Relaxed structures: R-3m GeSb2Te4(0001) on R-3m MgAl2Se4(0001)

7 cells of GeSb2Te4(0001) on 9 of MgAl2Se4(0001), with [5-4-10] along [1-210]; the film is strained by +3.1% and +3.1% in the plane and −3.7% along its normal. The learned potential PET-MAD placed the film on the substrate, for up to three pairs of terminations. DFT then relaxed up to 6 Å on each side of the interface, with the rest of the substrate held and the rest of the film rigid, and the same atoms of each slab alone.

The strained slab of R-3m GeSb2Te4(0001) alone (14 Ge, 28 Sb and 56 Te atoms), relaxed in r2SCAN+rVV10:
98
Lattice="11.6225 0 0 -5.8112 10.0654 0 0 0 38.4" pbc="T T F"
Te 6.855 0.326 7.354
Te -0.617 1.763 7.354
Te 3.534 3.201 7.354
Te 7.685 4.639 7.354
Te 0.213 6.077 7.354
Te 4.364 7.515 7.354
Te -3.107 8.953 7.354
Sb 4.35 0.825 8.99
Sb 8.501 2.263 8.99
Sb 1.03 3.701 8.99
Sb 5.18 5.139 8.99
Sb -2.291 6.577 8.99
Sb 1.86 8.014 8.99
Sb 6.011 9.452 8.99
Te 1.872 1.284 10.951
Te 6.023 2.722 10.951
Te -1.449 4.16 10.951
Te 2.702 5.598 10.951
Te 6.853 7.036 10.951
Te -0.619 8.474 10.951
Te 3.532 9.912 10.951
Ge 6.833 0.351 12.579
Ge -0.638 1.789 12.579
Ge 3.513 3.227 12.579
Ge 7.664 4.665 12.579
Ge 0.192 6.103 12.579
Ge 4.343 7.541 12.579
Ge -3.129 8.979 12.579
Te 4.359 0.805 14.234
Te 8.51 2.243 14.234
Te 1.038 3.681 14.234
Te 5.189 5.119 14.234
Te -2.282 6.556 14.234
Te 1.869 7.994 14.234
Te 6.019 9.432 14.234
Sb 1.852 1.304 16.177
Sb 6.003 2.741 16.177
Sb -1.468 4.179 16.177
Sb 2.682 5.617 16.177
Sb 6.833 7.055 16.177
Sb -0.638 8.493 16.177
Sb 3.513 9.931 16.177
Te 6.846 0.329 17.811
Te -0.626 1.767 17.811
Te 3.525 3.205 17.811
Te 7.676 4.643 17.811
Te 0.204 6.08 17.811
Te 4.355 7.518 17.811
Te -3.117 8.956 17.811
Te 4.359 0.811 20.581
Te 8.51 2.249 20.581
Te 1.039 3.687 20.581
Te 5.19 5.125 20.581
Te -2.282 6.563 20.581
Te 1.869 8.001 20.581
Te 6.02 9.439 20.581
Sb 1.859 1.306 22.218
Sb 6.01 2.744 22.218
Sb -1.461 4.182 22.218
Sb 2.689 5.62 22.218
Sb 6.84 7.058 22.218
Sb -0.631 8.496 22.218
Sb 3.52 9.934 22.218
Te 6.854 0.324 24.159
Te -0.618 1.762 24.159
Te 3.533 3.2 24.159
Te 7.684 4.638 24.159
Te 0.213 6.075 24.159
Te 4.364 7.513 24.159
Te -3.108 8.951 24.159
Ge 4.343 0.831 25.815
Ge 8.494 2.268 25.815
Ge 1.022 3.706 25.815
Ge 5.173 5.144 25.815
Ge -2.299 6.582 25.815
Ge 1.852 8.02 25.815
Ge 6.003 9.458 25.815
Te 1.874 1.284 27.446
Te 6.025 2.722 27.446
Te -1.447 4.16 27.446
Te 2.704 5.598 27.446
Te 6.855 7.035 27.446
Te -0.616 8.473 27.446
Te 3.534 9.911 27.446
Sb 6.841 0.348 29.409
Sb -0.63 1.786 29.409
Sb 3.521 3.224 29.409
Sb 7.672 4.662 29.409
Sb 0.2 6.1 29.409
Sb 4.351 7.537 29.409
Sb -3.121 8.975 29.409
Te 4.363 0.805 31.046
Te 8.514 2.243 31.046
Te 1.042 3.681 31.046
Te 5.193 5.119 31.046
Te -2.278 6.556 31.046
Te 1.873 7.994 31.046
Te 6.024 9.432 31.046
